Relaxed structures: Fd-3m Si(100) on R-3m TlBiS2(10-14)

5 cells of Si(100) on 2 of TlBiS2(10-14), with [031] along [1-210]; the film is strained by +1.8% and −4.5% in the plane and +1.3% along its normal. The learned potential PET-MAD placed the film on the substrate, for up to three pairs of terminations. DFT then relaxed up to 6 Å on each side of the interface, with the rest of the substrate held and the rest of the film rigid, and the same atoms of each slab alone.

The interface (Bi16H10S32Si85Tl16), relaxed in r2SCAN+rVV10:
159
Lattice="8.201 0 0 0 8.7439 0 0 0 60.48" pbc="T T F"
Tl 2.053 3.996 6.683
Tl 6.154 3.996 6.683
S 4.098 6.498 6.895
S 8.198 6.498 6.895
Bi 2.046 8.302 7.005
Bi 6.147 8.302 7.005
S 4.097 1.662 7.067
S 8.197 1.662 7.067
S 2.055 8.417 9.599
S 6.156 8.417 9.599
Bi 0.005 1.71 9.741
Bi 4.105 1.71 9.741
S 2.057 3.604 9.92
S 6.157 3.604 9.92
Tl 0.007 6.008 9.866
Tl 4.108 6.008 9.866
S 0 1.541 12.71
S 4.101 1.541 12.71
Bi 2.05 3.501 12.855
Bi 6.151 3.501 12.855
Tl 2.05 7.873 12.855
Tl 6.151 7.873 12.855
S 0 5.462 13
S 4.101 5.462 13
S 2.05 3.464 15.695
S 6.151 3.464 15.695
Tl 0 1.052 15.84
Tl 4.101 1.052 15.84
Bi 0 5.424 15.84
Bi 4.101 5.424 15.84
S 2.05 7.385 15.986
S 6.151 7.385 15.986
S 0 5.387 18.681
S 4.101 5.387 18.681
Tl 2.05 2.975 18.826
Tl 6.151 2.975 18.826
Bi 2.05 7.347 18.826
Bi 6.151 7.347 18.826
S 0 0.564 18.971
S 4.101 0.564 18.971
S 2.05 7.31 21.666
S 6.151 7.31 21.666
Bi 0 0.526 21.811
Bi 4.101 0.526 21.811
Tl 0 4.898 21.811
Tl 4.101 4.898 21.811
S 2.05 2.487 21.956
S 6.151 2.487 21.956
S 0.007 0.541 24.612
S 4.126 0.5 24.625
Bi 2.017 2.59 24.645
Bi 6.128 2.615 24.77
S 4.104 4.466 24.788
Tl 6.149 6.921 24.764
S 0.03 4.415 24.895
Tl 2.06 6.925 24.878
S 2.231 1.916 27.434
Tl 7.96 0.087 27.546
S 5.906 2.543 27.631
Bi 4.383 4.569 27.976
S 6.452 6.108 28.575
S 2.105 7.155 28.643
Tl 4.077 0.52 28.669
Bi 0.828 3.527 28.868
Si 3.15 3.936 30.426
Si 7.154 6.064 30.596
Si 1.19 7.113 30.582
Si 7.753 1.954 30.653
Si 5.6 0.818 30.765
Si 0.828 0.381 31.837
Si 4.103 2.305 31.839
Si 7.378 3.999 31.854
Si 2.479 5.655 31.873
Si 5.85 7.519 31.909
Si 2.493 1.307 33.2
Si 4.117 6.632 33.212
Si 5.713 3.204 33.28
Si 0.858 4.781 33.294
Si 7.445 8.361 33.372
Si 6.565 1.409 34.615
Si 1.68 3.044 34.611
Si 4.911 4.917 34.628
Si 0.039 6.556 34.637
Si 3.303 8.347 34.6
Si 4.941 0.48 36.019
Si 0.021 2.229 36.019
Si 3.301 3.978 36.019
Si 6.582 5.727 36.019
Si 1.661 7.475 36.019
Si 0.841 0.481 37.366
Si 4.121 2.229 37.366
Si 7.402 3.978 37.366
Si 2.481 5.727 37.366
Si 5.762 7.476 37.366
Si 2.481 1.355 38.769
Si 5.762 3.103 38.769
Si 0.841 4.852 38.769
Si 4.121 6.601 38.769
Si 7.402 8.35 38.769
Si 6.582 1.355 40.117
Si 1.661 3.104 40.117
Si 4.941 4.853 40.117
Si 0.021 6.601 40.117
Si 3.301 8.35 40.117
Si 4.941 0.48 41.52
Si 0.021 2.229 41.52
Si 3.301 3.978 41.52
Si 6.582 5.727 41.52
Si 1.661 7.475 41.52
Si 0.841 0.481 42.867
Si 4.121 2.229 42.867
Si 7.402 3.978 42.867
Si 2.481 5.727 42.867
Si 5.762 7.476 42.867
Si 2.481 1.355 44.27
Si 5.762 3.103 44.27
Si 0.841 4.852 44.27
Si 4.121 6.601 44.27
Si 7.402 8.35 44.27
Si 6.582 1.355 45.618
Si 1.661 3.104 45.618
Si 4.941 4.853 45.618
Si 0.021 6.601 45.618
Si 3.301 8.35 45.618
Si 4.941 0.48 47.021
Si 0.021 2.229 47.021
Si 3.301 3.978 47.021
Si 6.582 5.727 47.021
Si 1.661 7.475 47.021
Si 0.842 0.48 48.363
Si 4.122 2.229 48.363
Si 7.402 3.978 48.363
Si 2.482 5.727 48.363
Si 5.762 7.475 48.363
Si 2.494 1.332 49.763
Si 5.774 3.081 49.763
Si 0.854 4.83 49.763
Si 4.134 6.579 49.763
Si 7.414 8.327 49.763
Si 6.597 1.331 51.105
Si 1.676 3.08 51.105
Si 4.957 4.829 51.105
Si 0.036 6.577 51.105
Si 3.316 8.326 51.105
Si 4.804 0.745 52.443
Si 8.084 2.493 52.443
Si 3.164 4.242 52.443
Si 6.444 5.991 52.443
Si 1.523 7.74 52.443
H 0.811 0.267 52.709
H 4.091 2.016 52.709
H 7.372 3.765 52.709
H 2.451 5.514 52.709
H 5.732 7.263 52.709
H 5.126 0.223 53.794
H 0.205 1.972 53.794
H 3.486 3.721 53.794
H 6.766 5.47 53.794
H 1.846 7.218 53.794

The strained slab of Fd-3m Si(100) alone (H10Si85), relaxed in r2SCAN+rVV10:
95
Lattice="8.201 0 0 0 8.7439 0 0 0 38.4" pbc="T T F"
Si 2.798 3.708 7.581
Si 7.236 6.005 7.56
Si 2.125 7.65 7.629
Si 0.857 2.652 8.21
Si 4.111 8.715 8.178
Si 4.004 2.206 8.921
Si 7.352 4.074 8.922
Si 2.493 5.676 8.922
Si 0.933 0.425 8.958
Si 5.788 7.269 8.956
Si 5.74 3.044 10.279
Si 7.388 8.354 10.301
Si 0.824 4.927 10.375
Si 4.14 6.433 10.394
Si 2.489 1.308 10.488
Si 6.563 1.33 11.683
Si 1.635 3.121 11.728
Si 4.964 4.735 11.739
Si 8.178 6.63 11.724
Si 3.317 8.235 11.729
Si 4.931 0.441 13.122
Si 0.01 2.19 13.122
Si 3.29 3.939 13.122
Si 6.571 5.687 13.122
Si 1.65 7.436 13.122
Si 0.83 0.442 14.47
Si 4.111 2.19 14.47
Si 7.391 3.939 14.47
Si 2.47 5.688 14.47
Si 5.751 7.437 14.47
Si 2.47 1.315 15.873
Si 5.751 3.064 15.873
Si 0.83 4.813 15.873
Si 4.11 6.562 15.873
Si 7.391 8.31 15.873
Si 6.571 1.316 17.22
Si 1.65 3.065 17.22
Si 4.931 4.813 17.22
Si 0.01 6.562 17.22
Si 3.29 8.311 17.22
Si 4.931 0.441 18.623
Si 0.01 2.19 18.623
Si 3.29 3.939 18.623
Si 6.571 5.687 18.623
Si 1.65 7.436 18.623
Si 0.83 0.442 19.971
Si 4.111 2.19 19.971
Si 7.391 3.939 19.971
Si 2.47 5.688 19.971
Si 5.751 7.437 19.971
Si 2.47 1.315 21.374
Si 5.751 3.064 21.374
Si 0.83 4.813 21.374
Si 4.11 6.562 21.374
Si 7.391 8.31 21.374
Si 6.571 1.316 22.721
Si 1.65 3.065 22.721
Si 4.931 4.813 22.721
Si 0.01 6.562 22.721
Si 3.29 8.311 22.721
Si 4.931 0.441 24.124
Si 0.01 2.19 24.124
Si 3.29 3.939 24.124
Si 6.571 5.687 24.124
Si 1.65 7.436 24.124
Si 0.831 0.441 25.467
Si 4.111 2.19 25.467
Si 7.391 3.939 25.467
Si 2.471 5.687 25.467
Si 5.751 7.436 25.467
Si 2.483 1.293 26.867
Si 5.763 3.042 26.867
Si 0.843 4.791 26.867
Si 4.123 6.539 26.867
Si 7.404 8.288 26.867
Si 6.586 1.292 28.209
Si 1.665 3.041 28.209
Si 4.946 4.789 28.209
Si 0.025 6.538 28.209
Si 3.305 8.287 28.209
Si 4.793 0.705 29.546
Si 8.073 2.454 29.546
Si 3.153 4.203 29.546
Si 6.433 5.952 29.546
Si 1.512 7.701 29.546
H 0.8 0.228 29.813
H 4.08 1.977 29.813
H 7.361 3.726 29.813
H 2.44 5.474 29.813
H 5.721 7.223 29.813
H 5.115 0.184 30.898
H 0.195 1.933 30.898
H 3.475 3.682 30.898
H 6.755 5.431 30.898
H 1.835 7.179 30.898
